Relaxed structures: Sn(100) on InTaO4(010) (wolframite structure)

The metal film is strained to fit the substrate, and the learned potential PET-MAD placed it. DFT then relaxed the substrate's upper half and the film's two nearest planes, with the rest of the film rigid.

The substrate's slab alone (16 In, 64 O and 16 Ta atoms), relaxed in r2SCAN+rVV10:
96
Lattice="-5.0454 -4.8298 0 10.5286 -9.6596 0 0 0 32.1298" pbc="T T F"
O 5.093 -10.913 5.501
O 3.081 -8.403 5.5
O 8.235 -8.403 5.5
O -0.171 -6.083 5.501
O 4.984 -6.083 5.501
O -2.184 -3.574 5.5
O 2.971 -3.574 5.5
O -0.28 -1.253 5.501
In 1.51 -9.658 6.025
In 6.665 -9.658 6.025
In -3.754 -4.828 6.025
In 1.401 -4.828 6.025
Ta 4.142 -12.073 6.626
Ta -1.123 -7.243 6.626
Ta 4.032 -7.243 6.626
Ta -1.232 -2.413 6.626
O 5.726 -13.135 7.151
O 2.557 -11.011 7.151
O 7.712 -11.011 7.151
O 0.461 -8.306 7.151
O 5.616 -8.306 7.151
O -2.707 -6.182 7.151
O 2.448 -6.182 7.151
O 0.352 -3.476 7.151
O 5.098 -11.031 8.292
O 3.074 -8.287 8.292
O 8.229 -8.287 8.292
O -0.166 -6.201 8.292
O 4.989 -6.201 8.292
O -2.19 -3.458 8.292
O 2.964 -3.458 8.292
O -0.276 -1.372 8.292
Ta 6.718 -12.075 8.741
Ta 1.454 -7.245 8.741
Ta 6.608 -7.245 8.741
Ta 1.344 -2.415 8.741
In 4.085 -9.66 9.555
In 9.24 -9.66 9.555
In -1.179 -4.83 9.555
In 3.976 -4.83 9.555
O 5.966 -13.327 9.925
O 2.313 -10.822 9.925
O 7.468 -10.822 9.925
O 0.702 -8.497 9.925
O 5.857 -8.497 9.925
O -2.951 -5.992 9.925
O 2.204 -5.992 9.925
O 0.592 -3.668 9.925
O 4.892 -10.824 11.269
O 3.278 -8.496 11.269
O 8.433 -8.496 11.269
O -0.372 -5.994 11.269
O 4.782 -5.994 11.269
O -1.986 -3.667 11.269
O 3.169 -3.667 11.269
O -0.482 -1.164 11.269
In 1.508 -9.66 11.653
In 6.662 -9.66 11.653
In -3.757 -4.83 11.653
In 1.398 -4.83 11.653
Ta 4.14 -12.075 12.454
Ta -1.124 -7.245 12.454
Ta 4.03 -7.245 12.454
Ta -1.234 -2.415 12.454
O 5.757 -13.118 12.91
O 2.523 -11.032 12.91
O 7.677 -11.032 12.91
O 0.493 -8.288 12.91
O 5.648 -8.288 12.91
O -2.742 -6.202 12.911
O 2.413 -6.202 12.91
O 0.384 -3.458 12.91
O 5.135 -11.012 14.045
O 3.036 -8.308 14.045
O 8.19 -8.308 14.045
O -0.129 -6.182 14.045
O 5.026 -6.182 14.045
O -2.229 -3.479 14.045
O 2.926 -3.479 14.045
O -0.239 -1.352 14.045
Ta 6.717 -12.075 14.574
Ta 1.453 -7.245 14.574
Ta 6.608 -7.245 14.574
Ta 1.344 -2.416 14.574
In 4.085 -9.66 15.172
In 9.24 -9.66 15.172
In -1.179 -4.83 15.172
In 3.976 -4.83 15.172
O 5.765 -13.234 15.699
O 2.515 -10.916 15.699
O 7.67 -10.916 15.699
O 0.501 -8.405 15.699
O 5.655 -8.405 15.699
O -2.749 -6.086 15.699
O 2.406 -6.086 15.699
O 0.391 -3.575 15.699

The strained film alone (40 Sn atoms), relaxed in r2SCAN+rVV10:
40
Lattice="-5.0454 -4.8298 0 10.5286 -9.6596 0 0 0 32.1298" pbc="T T F"
Sn 4.83 -11.587 18.301
Sn 1.715 -10.621 18.301
Sn 8.68 -9.578 18.303
Sn 5.566 -8.612 18.303
Sn 2.451 -7.646 18.303
Sn -0.664 -6.68 18.303
Sn -3.779 -5.714 18.303
Sn 3.646 -4.825 18.301
Sn 0.531 -3.859 18.301
Sn -2.584 -2.893 18.301
Sn 6.412 -12.076 20.943
Sn 3.297 -11.11 20.943
Sn 7.1 -9.09 20.943
Sn 3.985 -8.124 20.943
Sn 0.87 -7.158 20.943
Sn -2.245 -6.192 20.943
Sn 5.228 -5.314 20.943
Sn 2.113 -4.348 20.944
Sn -1.002 -3.382 20.944
Sn -0.314 -0.396 20.943
Sn 7.443 -12.395 23.855
Sn 4.328 -11.429 23.855
Sn 1.213 -10.463 23.855
Sn 9.187 -9.738 23.855
Sn 6.072 -8.772 23.855
Sn 2.957 -7.806 23.855
Sn -0.157 -6.84 23.855
Sn -3.272 -5.874 23.855
Sn 3.144 -4.667 23.855
Sn 0.029 -3.701 23.855
Sn 6.664 -12.153 26.789
Sn 3.549 -11.187 26.789
Sn 9.966 -9.98 26.789
Sn 6.851 -9.014 26.789
Sn 3.736 -8.048 26.789
Sn 0.621 -7.082 26.789
Sn -2.494 -6.116 26.789
Sn 5.48 -5.392 26.789
Sn 2.365 -4.426 26.789
Sn -0.749 -3.46 26.789
